Relaxed structures: BaNbP2O8

In BaNbP2O8, one O atom in 24 (site 2 of 3) was replaced by S or Cl. All runs used one cell of 36 atoms, in which the atoms and the lattice relaxed.

BaNbP2O8 (C2/m), relaxed in PBEsol:
{"group": "C2/m", "cell": {"a": 8.41, "b": 5.323, "c": 7.76, "beta": 94.08}, "sites": [["Ba", "2a", 0, 0, 0], ["Nb", "2c", 0, 0, 0.5], ["O", "4i", 0.1904, 0.5, 0.1014], ["O", "4i", 0.2287, 0, 0.5713], ["O", "8j", 0.0323, 0.2609, 0.3095], ["P", "4i", 0.1346, 0.5, 0.2829]]}

BaNbP2O8 (C2/m), relaxed in r2SCAN+D3(BJ):
{"group": "C2/m", "cell": {"a": 8.316, "b": 5.322, "c": 7.811, "beta": 95.04}, "sites": [["Ba", "2a", 0, 0, 0], ["Nb", "2c", 0, 0, 0.5], ["O", "4i", 0.1881, 0.5, 0.1065], ["O", "4i", 0.2324, 0, 0.5684], ["O", "8j", 0.0279, 0.2621, 0.3084], ["P", "4i", 0.1303, 0.5, 0.2843]]}

BaNbP2O8 (C2/m), relaxed in HSE06:
{"group": "C2/m", "cell": {"a": 8.535, "b": 5.291, "c": 7.876, "beta": 94.03}, "sites": [["Ba", "2a", 0, 0, 0], ["Nb", "2c", 0, 0, 0.5], ["O", "4i", 0.1891, 0.5, 0.1021], ["O", "4i", 0.2197, 0, 0.5835], ["O", "8j", 0.042, 0.2608, 0.3122], ["P", "4i", 0.1393, 0.5, 0.2817]]}

BaNbP2O8 (C2/m), relaxed in HISS:
{"group": "C2/m", "cell": {"a": 8.506, "b": 5.267, "c": 7.854, "beta": 94.09}, "sites": [["Ba", "2a", 0, 0, 0], ["Nb", "2c", 0, 0, 0.5], ["O", "4i", 0.1883, 0.5, 0.1022], ["O", "4i", 0.22, 0, 0.5845], ["O", "8j", 0.042, 0.2613, 0.3124], ["P", "4i", 0.1391, 0.5, 0.2814]]}

S substituting for O (site 2 of 3) in BaNbP2O8 (C2/m), 1 in 24, relaxed in r2SCAN:
36
Lattice="-0.6195 0 7.862 8.5854 0 -0.0653 -4.2927 8.0016 0.0326" pbc="T T T"
Ba 4.341 2.772 0.01
Ba 0.048 5.23 0.042
O 5.696 0 0.758
O 1.628 2.931 0.864
O -2.664 5.071 0.897
P 5.248 0 2.2
P 1.026 2.711 2.226
P 5.319 5.29 2.194
O 0.23 1.386 2.316
O 4.522 6.615 2.284
O 4.418 1.273 2.477
O 0.068 3.896 2.521
O 4.361 4.106 2.488
O 0.126 6.729 2.51
O 6.467 0 3.161
O 2.09 2.671 3.357
O -2.203 5.33 3.39
Nb -0.243 0 3.819
Nb 3.966 2.686 3.922
Nb -0.327 5.316 3.955
O 1.619 0 4.48
O 5.85 2.683 4.482
O 1.557 5.319 4.515
O -0.736 1.388 5.304
O 3.557 6.614 5.271
O 3.586 1.266 5.38
O -0.76 3.923 5.433
O 3.532 4.079 5.4
O -0.707 6.736 5.413
P 2.719 0 5.57
P -1.6 2.631 5.597
P 2.692 5.371 5.564
O 6.455 2.55 6.949
O 2.162 5.451 6.982
S 2.031 0 7.433
Ba 7.524 0 7.704

S substituting for O (site 2 of 3) in BaNbP2O8 (C2/m), 1 in 24, relaxed in PBEsol:
36
Lattice="-0.5573 0 7.7528 8.6239 0 0.0066 -4.312 7.9909 -0.0033" pbc="T T T"
Ba 0.064 5.251 0.048
Ba 4.376 2.739 0.051
O 5.688 0 0.721
O 1.676 2.96 0.826
O -2.636 5.031 0.823
P 5.3 0 2.19
P 1.077 2.72 2.194
P 5.389 5.271 2.197
O 0.271 1.386 2.275
O 4.583 6.605 2.278
O 4.466 1.277 2.493
O 0.097 3.9 2.494
O 4.408 4.091 2.497
O 0.154 6.714 2.49
O 6.554 0 3.102
O 2.132 2.672 3.337
O -2.18 5.319 3.333
Nb -0.198 0 3.747
Nb 4.009 2.681 3.913
Nb -0.302 5.309 3.91
O 1.66 0 4.435
O 5.895 2.682 4.491
O 1.583 5.308 4.488
O -0.698 1.381 5.192
O 3.614 6.61 5.195
O -0.683 6.719 5.349
O 3.629 1.272 5.353
O -0.736 3.92 5.372
O 3.576 4.071 5.375
P 2.746 0 5.543
P -1.581 2.617 5.521
P 2.731 5.373 5.524
O 6.538 2.494 6.958
O 2.226 5.496 6.954
S 2.075 0 7.417
Ba 7.607 0 7.661

S substituting for O (site 2 of 3) in BaNbP2O8 (C2/m), 1 in 24, relaxed in r2SCAN+D3(BJ):
36
Lattice="-0.637 0 7.8108 8.4893 0 -0.0915 -4.2446 8.0003 0.0457" pbc="T T T"
Ba 4.294 2.771 -0.005
Ba 0.049 5.23 0.04
O 5.634 0 0.749
O 1.602 2.924 0.862
O -2.643 5.077 0.908
P 5.156 0 2.18
P 0.98 2.708 2.215
P 5.225 5.292 2.17
O 4.422 6.615 2.246
O 0.178 1.385 2.292
O 4.316 1.271 2.435
O 4.26 4.108 2.446
O 0.015 3.892 2.491
O 0.071 6.729 2.481
O 6.34 0 3.177
O 2.012 2.667 3.372
O -2.232 5.333 3.417
Nb -0.251 0 3.797
Nb 3.908 2.686 3.881
Nb -0.336 5.315 3.927
O 1.63 0 4.41
O 5.814 2.681 4.381
O 1.569 5.319 4.427
O 3.544 6.61 5.239
O 3.578 1.264 5.344
O -0.701 1.39 5.284
O -0.726 3.92 5.406
O 3.519 4.08 5.36
O -0.667 6.736 5.389
P 2.704 0 5.522
P 2.669 5.368 5.509
P -1.575 2.632 5.554
O 6.357 2.558 6.869
O 2.112 5.442 6.915
S 1.994 0 7.373
Ba 7.413 0 7.619

S substituting for O (site 2 of 3) in BaNbP2O8 (C2/m), 1 in 24, relaxed in HSE06:
36
Lattice="-0.5934 0 7.9158 8.6726 0 -0.0303 -4.3363 7.95 0.0151" pbc="T T T"
Ba 4.379 2.766 0.024
Ba 0.043 5.184 0.039
O 5.767 0 0.782
O 1.639 2.916 0.855
O -2.697 5.035 0.87
P 5.352 0 2.231
P 1.082 2.697 2.234
P 5.419 5.253 2.218
O 4.627 6.57 2.338
O 0.291 1.38 2.353
O 4.535 1.271 2.532
O 4.486 4.062 2.543
O 0.199 6.679 2.548
O 0.15 3.888 2.558
O 6.598 0 3.151
O 2.196 2.659 3.313
O -2.14 5.291 3.328
Nb -0.238 0 3.845
Nb 4.026 2.665 3.966
Nb -0.31 5.285 3.981
O 1.587 0 4.578
O 5.862 2.665 4.619
O 1.525 5.285 4.634
O -0.785 1.373 5.327
O 3.552 6.577 5.312
O 3.577 1.264 5.406
O -0.805 3.907 5.446
O 3.532 4.043 5.431
O -0.759 6.686 5.421
P 2.722 0 5.622
P -1.629 2.615 5.645
P 2.707 5.335 5.63
O 6.562 2.541 7.046
O 2.225 5.41 7.061
S 2.09 0 7.503
Ba 7.646 0 7.806

S substituting for O (site 2 of 3) in BaNbP2O8 (C2/m), 1 in 24, relaxed in HISS:
36
Lattice="-0.5889 0 7.9042 8.6506 0 -0.0271 -4.3253 7.8985 0.0135" pbc="T T T"
Ba 4.368 2.759 0.02
Ba 0.043 5.14 0.033
O 5.714 0 0.789
O 1.664 2.955 0.866
O -2.661 4.944 0.879
P 5.329 0 2.237
P 1.097 2.685 2.222
P 5.422 5.213 2.208
O 0.32 1.38 2.295
O 4.645 6.519 2.282
O 4.508 1.26 2.551
O 0.165 3.864 2.579
O 4.49 4.034 2.566
O 0.183 6.638 2.565
O 6.564 0 3.138
O 2.203 2.643 3.302
O -2.123 5.256 3.315
Nb -0.235 0 3.835
Nb 4.019 2.65 3.962
Nb -0.307 5.249 3.976
O 1.606 0 4.56
O 5.837 2.655 4.63
O 1.512 5.244 4.644
O 3.517 6.534 5.349
O 3.583 1.253 5.38
O -0.808 1.365 5.363
O -0.809 3.887 5.416
O 3.516 4.012 5.403
O -0.742 6.646 5.393
P 2.719 0 5.599
P -1.633 2.603 5.649
P 2.692 5.295 5.635
O 6.534 2.58 7.045
O 2.209 5.319 7.059
S 2.089 0 7.469
Ba 7.621 0 7.812

Cl substituting for O (site 2 of 3) in BaNbP2O8 (C2/m), 1 in 24, relaxed in r2SCAN:
36
Lattice="-0.5931 0 7.7037 8.6294 0 -0.0359 -4.3147 8.1168 0.018" pbc="T T T"
Ba 4.448 2.879 0.048
Ba 0.134 5.238 0.066
O 5.586 0 0.661
O 1.718 2.935 0.842
O -2.597 5.182 0.86
P 5.215 0 2.136
O 0.265 1.408 2.246
P 1.076 2.728 2.193
P 5.39 5.389 2.175
O 4.579 6.709 2.228
O 4.405 1.279 2.431
O 0.108 3.917 2.445
O 4.423 4.199 2.427
O 0.091 6.837 2.448
O 6.477 0 3.03
O 2.095 2.698 3.36
O -2.219 5.418 3.378
Nb -0.27 0 3.708
Nb 4.006 2.765 3.858
Nb -0.308 5.352 3.876
O 1.674 0 4.376
O 5.91 2.702 4.402
O 1.595 5.415 4.42
O -0.721 1.399 5.198
O 3.593 6.717 5.18
O 3.569 4.182 5.336
P 2.808 0 5.358
O 3.623 1.278 5.372
O -0.746 3.935 5.354
O -0.692 6.839 5.39
P -1.589 2.645 5.488
P 2.725 5.472 5.47
O 6.505 2.544 6.871
O 2.19 5.573 6.889
Cl 2.002 0 7.29
Ba 7.475 0 7.609

Cl substituting for O (site 2 of 3) in BaNbP2O8 (C2/m), 1 in 24, relaxed in PBEsol:
36
Lattice="-0.4536 0 7.5936 8.7733 0 0.132 -4.3867 8.0672 -0.066" pbc="T T T"
Ba 4.563 2.851 0.127
Ba 0.176 5.216 0.061
O 5.562 0 0.613
O -2.549 5.076 0.738
O 1.838 2.991 0.804
P 5.405 0 2.134
O 0.392 1.415 2.198
P 1.213 2.738 2.164
P 5.6 5.329 2.23
O 4.779 6.652 2.264
O 0.228 3.923 2.45
O 4.625 1.282 2.539
O 4.615 4.145 2.516
O 0.238 6.786 2.473
O 6.804 0 2.791
O 2.245 2.683 3.321
O -2.142 5.385 3.255
Nb -0.174 0 3.615
Nb -0.251 5.337 3.838
Nb 4.136 2.73 3.904
O 1.723 0 4.384
O 1.604 5.349 4.549
O 5.99 2.718 4.615
O -0.719 1.383 5.031
O 3.668 6.685 5.097
O -0.722 3.919 5.275
O 3.665 4.148 5.341
O -0.694 6.786 5.316
P 2.852 0 5.385
O 3.693 1.281 5.382
P -1.568 2.623 5.426
P 2.819 5.444 5.492
O 6.78 2.471 7.017
O 2.393 5.596 6.951
Cl 2.086 0 7.342
Ba 7.696 0 7.704

Cl substituting for O (site 2 of 3) in BaNbP2O8 (C2/m), 1 in 24, relaxed in r2SCAN+D3(BJ):
36
Lattice="-0.6143 0 7.6533 8.5255 0 -0.0674 -4.2628 8.1223 0.0337" pbc="T T T"
Ba 4.389 2.877 0.034
Ba 0.127 5.245 0.067
O 5.527 0 0.655
O 1.679 2.93 0.835
O -2.584 5.192 0.869
P 5.117 0 2.118
P 5.286 5.397 2.146
O 0.208 1.407 2.222
P 1.023 2.725 2.18
O 4.471 6.715 2.188
O 4.295 1.277 2.387
O 0.051 3.912 2.42
O 4.314 4.21 2.387
O 0.032 6.845 2.421
O 6.338 0 3.062
O 2.02 2.694 3.364
O -2.243 5.428 3.397
Nb -0.28 0 3.69
Nb 3.945 2.766 3.815
Nb -0.318 5.356 3.848
O 1.679 0 4.307
O 5.867 2.702 4.296
O 1.604 5.421 4.33
O 3.579 6.717 5.149
O -0.683 1.405 5.183
P 2.795 0 5.307
O 3.611 1.277 5.33
O -0.714 3.938 5.326
O 3.549 4.185 5.292
P -1.563 2.649 5.447
P 2.7 5.473 5.413
O -0.652 6.846 5.363
O 6.399 2.556 6.786
O 2.136 5.567 6.82
Cl 1.966 0 7.228
Ba 7.361 0 7.512

Cl substituting for O (site 2 of 3) in BaNbP2O8 (C2/m), 1 in 24, relaxed in HSE06:
36
Lattice="-0.5992 0 7.8131 8.7424 0 -0.0345 -4.3712 8.012 0.0173" pbc="T T T"
Ba 4.522 2.878 0.042
Ba 0.151 5.134 0.059
O 5.685 0 0.662
O 1.722 2.889 0.82
O -2.649 5.123 0.837
P 5.332 0 2.135
P 1.131 2.689 2.193
P 5.502 5.323 2.176
O 0.34 1.369 2.285
O 4.711 6.643 2.268
O 4.554 1.281 2.457
O 0.194 3.887 2.478
O 4.565 4.125 2.461
O 0.183 6.731 2.475
O 6.64 0 2.986
O 2.217 2.671 3.297
O -2.154 5.341 3.314
Nb 8.437 0 3.726
Nb 4.069 2.73 3.913
Nb -0.302 5.283 3.93
O 1.584 0 4.539
O 5.904 2.667 4.586
O 1.533 5.345 4.603
O -0.822 1.355 5.29
O 3.55 6.657 5.273
O 3.572 1.275 5.431
O -0.818 3.897 5.423
O 3.553 4.115 5.405
O -0.799 6.737 5.448
P 2.768 0 5.458
P -1.648 2.612 5.604
P 2.723 5.4 5.587
O 6.613 2.53 7.007
O 2.242 5.482 7.024
Cl 2.031 0 7.381
Ba 7.586 0 7.742

Cl substituting for O (site 2 of 3) in BaNbP2O8 (C2/m), 1 in 24, relaxed in HISS:
36
Lattice="-0.598 0 7.7962 8.715 0 -0.0352 -4.3575 7.9658 0.0176" pbc="T T T"
Ba 4.503 2.86 0.038
Ba 0.145 5.106 0.055
O 5.644 0 0.655
O 1.725 2.882 0.819
O -2.632 5.084 0.836
P 5.314 0 2.126
P 1.134 2.674 2.182
P 5.491 5.292 2.165
O 4.708 6.603 2.247
O 0.35 1.363 2.265
O 4.539 1.271 2.457
O 0.204 3.864 2.477
O 4.561 4.101 2.459
O 0.181 6.695 2.475
O 6.618 0 2.958
O 2.215 2.654 3.279
O -2.143 5.312 3.296
Nb 8.413 0 3.719
Nb 4.058 2.713 3.904
Nb -0.3 5.253 3.921
O 1.58 0 4.537
O 5.881 2.653 4.591
O 1.524 5.313 4.608
O -0.831 1.349 5.295
O 3.527 6.617 5.277
O 3.558 1.266 5.413
O -0.82 3.875 5.405
O 3.538 4.091 5.387
O -0.8 6.699 5.431
P 2.756 0 5.451
P -1.646 2.6 5.601
P 2.711 5.366 5.584
O 6.592 2.534 6.996
O 2.234 5.432 7.014
Cl 2.026 0 7.355
Ba 7.558 0 7.734
